Relaxed structures from a DFT study of these cases:
- solid Al(C12H28NSi2)2(Me) (C12H28NSi2 has SMILES CC(C)(C)C(=C[Si](C)(C)C)[N-][Si](C)(C)C); molecular crystal, 4 formula units per primitive cell
- gaseous Al(C12H28NSi2)2(Me) (C12H28NSi2 has SMILES CC(C)(C)C(=C[Si](C)(C)C)[N-][Si](C)(C)C); 4 formula units per primitive cell

They can include metastable forms, forms that only their symmetry keeps from distorting, and reference structures, such as a clean host or a free molecule. Many lattices were held, and may come from another functional.

The crystal (AlSi4C25H59N2), relaxed in rev-vdW-DF2 with the lattice free:
{"group": "P2_1/c", "cell": {"a": 11.249, "b": 20.083, "c": 16.664, "beta": 118.1}, "sites": [["Al", "4e", 0.0325, 0.6674, 0.2169], ["C", "4e", 0.004, 0.7353, 0.6968], ["C", "4e", 0.0106, 0.7243, 0.42], ["C", "4e", 0.0209, 0.5295, 0.6697], ["C", "4e", 0.0873, 0.0729, 0.2716], ["C", "4e", 0.1112, 0.099, 0.36], ["C", "4e", 0.1208, 0.1015, 0.0581], ["C", "4e", 0.1255, 0.6239, 0.0576], ["C", "4e", 0.1258, 0.0018, 0.2592], ["C", "4e", 0.141, 0.5433, 0.8381], ["C", "4e", 0.1769, 0.5031, 0.086], ["C", "4e", 0.1808, 0.5972, 0.4885], ["C", "4e", 0.2014, 0.1272, 0.7262], ["C", "4e", 0.2225, 0.5728, 0.1259], ["C", "4e", 0.2295, 0.5792, 0.2207], ["C", "4e", 0.2549, 0.1997, 0.5138], ["C", "4e", 0.2579, 0.5281, 0.2806], ["C", "4e", 0.2639, 0.0047, 0.2605], ["C", "4e", 0.3315, 0.1896, 0.3554], ["C", "4e", 0.3413, 0.7403, 0.4037], ["C", "4e", 0.359, 0.7341, 0.7322], ["C", "4e", 0.3631, 0.5861, 0.134], ["C", "4e", 0.3756, 0.0807, 0.9185], ["C", "4e", 0.4159, 0.0835, 0.5038], ["C", "4e", 0.4816, 0.0664, 0.7842], ["C", "4e", 0.4913, 0.1475, 0.1462], ["H", "4e", 0.016, 0.5042, 0.6099], ["H", "4e", 0.0207, 0.6162, 0.044], ["H", "4e", 0.0303, 0.7209, 0.643], ["H", "4e", 0.0322, 0.7379, 0.4896], ["H", "4e", 0.0467, 0.5459, 0.8429], ["H", "4e", 0.048, 0.5819, 0.6668], ["H", "4e", 0.0685, 0.7054, 0.7574], ["H", "4e", 0.0801, 0.0284, 0.835], ["H", "4e", 0.0828, 0.0114, 0.5862], ["H", "4e", 0.087, 0.7484, 0.4063], ["H", "4e", 0.0883, 0.2456, 0.1271], ["H", "4e", 0.0938, 0.1224, 0.9902], ["H", "4e", 0.1005, 0.2192, 0.826], ["H", "4e", 0.1024, 0.0614, 0.4049], ["H", "4e", 0.1197, 0.1326, 0.7444], ["H", "4e", 0.1279, 0.6192, 0.9924], ["H", "4e", 0.1284, 0.0472, 0.0537], ["H", "4e", 0.1549, 0.1199, 0.6522], ["H", "4e", 0.155, 0.6751, 0.0825], ["H", "4e", 0.1594, 0.5023, 0.0151], ["H", "4e", 0.1661, 0.5942, 0.8261], ["H", "4e", 0.1825, 0.5425, 0.494], ["H", "4e", 0.1966, 0.2449, 0.4816], ["H", "4e", 0.2018, 0.173, 0.5453], ["H", "4e", 0.2155, 0.6179, 0.5573], ["H", "4e", 0.2215, 0.121, 0.1051], ["H", "4e", 0.2227, 0.5263, 0.9037], ["H", "4e", 0.2524, 0.2226, 0.3067], ["H", "4e", 0.2536, 0.0349, 0.6233], ["H", "4e", 0.2538, 0.7264, 0.8825], ["H", "4e", 0.2549, 0.6113, 0.4658], ["H", "4e", 0.2571, 0.1748, 0.7423], ["H", "4e", 0.2597, 0.5451, 0.3441], ["H", "4e", 0.2614, 0.0361, 0.2058], ["H", "4e", 0.2718, 0.7002, 0.7085], ["H", "4e", 0.2925, 0.0757, 0.9356], ["H", "4e", 0.2928, 0.5461, 0.7515], ["H", "4e", 0.3414, 0.7053, 0.4547], ["H", "4e", 0.3428, 0.0238, 0.3259], ["H", "4e", 0.3536, 0.215, 0.5692], ["H", "4e", 0.3583, 0.1541, 0.316], ["H", "4e", 0.3591, 0.5783, 0.0672], ["H", "4e", 0.3643, 0.7473, 0.1716], ["H", "4e", 0.3877, 0.0536, 0.5477], ["H", "4e", 0.3952, 0.6378, 0.1544], ["H", "4e", 0.4108, 0.1761, 0.091], ["H", "4e", 0.4116, 0.1327, 0.933], ["H", "4e", 0.4215, 0.2202, 0.3965], ["H", "4e", 0.4323, 0.7284, 0.9381], ["H", "4e", 0.4398, 0.5525, 0.1838], ["H", "4e", 0.4423, 0.0488, 0.4636], ["H", "4e", 0.4479, 0.5261, 0.6775], ["H", "4e", 0.4506, 0.7043, 0.7722], ["H", "4e", 0.4584, 0.1368, 0.1975], ["H", "4e", 0.4589, 0.0485, 0.9654], ["H", "4e", 0.4646, 0.0644, 0.7135], ["H", "4e", 0.4682, 0.6141, 0.6865], ["H", "4e", 0.4919, 0.6116, 0.9514], ["H", "4e", 0.499, 0.5996, 0.3825], ["N", "4e", 0.0288, 0.1176, 0.2055], ["N", "4e", 0.2081, 0.6446, 0.2453], ["Si", "4e", 0.0091, 0.6314, 0.4093], ["Si", "4e", 0.2768, 0.1435, 0.4311], ["Si", "4e", 0.323, 0.0595, 0.7959], ["Si", "4e", 0.347, 0.6966, 0.305]]}

A free molecule (1 Al, 25 C, 59 H, 2 N and 4 Si atoms), relaxed in rev-vdW-DF2:
91
pbc="F F F"
H 1.219 -1.62 0.693
H 2.302 3.08 2.478
H 2.309 1.383 2.984
H 0.82 2.099 2.322
H 4.318 2.585 1.066
H 4.244 1.413 -0.267
H 4.279 0.836 1.418
H 2.368 3.767 0.186
H 0.817 2.959 -0.139
H 2.224 2.628 -1.179
H -4.446 -0.707 2.279
H -4.346 0.66 1.144
H -4.315 -1.012 0.529
H -2.456 1.59 2.491
H -0.979 0.629 2.789
H -2.506 0.196 3.595
H -2.357 -2.06 2.874
H -0.872 -1.839 1.904
H -2.334 -2.549 1.173
H 0.98 -3.499 2.597
H 2.267 -3.644 3.819
H 2.682 -3.581 2.088
H 0.953 0.341 4.5
H 1.399 -1.176 5.314
H -0.018 -1.127 4.243
H 4.615 -1.216 2.644
H 4.161 -1.461 4.347
H 4.094 0.166 3.641
H 4.649 -1.968 -1.784
H 3.419 -2.406 -0.571
H 4.435 -0.972 -0.323
H 4.115 1.47 -2.466
H 2.823 1.342 -3.68
H 4.249 0.283 -3.784
H 2.722 -2.199 -3.886
H 1.242 -1.244 -4.053
H 1.327 -2.557 -2.849
H -2.192 -3.001 -3.887
H -0.957 -1.732 -3.733
H -2.681 -1.296 -3.718
H -0.927 -3.921 0.035
H 0.272 -3.063 -0.957
H -0.703 -4.372 -1.673
H -4.526 -2.183 -1.473
H -3.95 -3.183 -0.112
H -3.906 -3.818 -1.768
H -3.309 1.207 -2.714
H -4.492 2.506 -2.433
H -4.47 1.077 -1.373
H -4.275 2.824 1.159
H -2.974 4.029 1.302
H -4.304 4.287 0.152
H -2.457 4.835 -2.007
H -1.02 4.561 -0.999
H -1.185 3.715 -2.555
H -1.365 1.495 -3.76
H 0.041 0.489 -4.129
H 0.274 2.14 -3.549
H -0.997 1.969 0.866
C 1.769 0.314 0.388
C 1.62 -0.745 1.23
N 1.444 0.16 -0.996
N -1.621 -0.675 -0.878
C 1.918 2.077 2.229
C 3.889 1.618 0.753
C 1.909 2.82 -0.144
C -3.98 -0.358 1.344
C -2.069 0.575 2.657
C -1.971 -1.791 1.877
C 2.346 1.691 0.806
C -2.443 -0.376 1.508
C 2.003 -3.177 2.856
C 1.008 -0.75 4.374
C 3.912 -0.898 3.431
C 3.901 -1.558 -1.084
C 3.543 0.759 -3.083
C 1.894 -1.74 -3.32
C -1.949 -2.05 -3.384
C -0.729 -3.521 -0.971
C -3.759 -2.909 -1.159
C -3.831 1.78 -1.933
C -3.642 3.519 0.587
C -1.739 4.068 -1.674
C -0.349 1.236 -3.42
C -1.828 0.098 0.183
C -1.384 1.475 -0.037
Si 2.127 -1.294 2.949
Si 2.642 -0.55 -2.059
Si -2.024 -2.273 -1.523
Si -2.643 2.68 -0.781
Al -0.265 0.639 -1.536
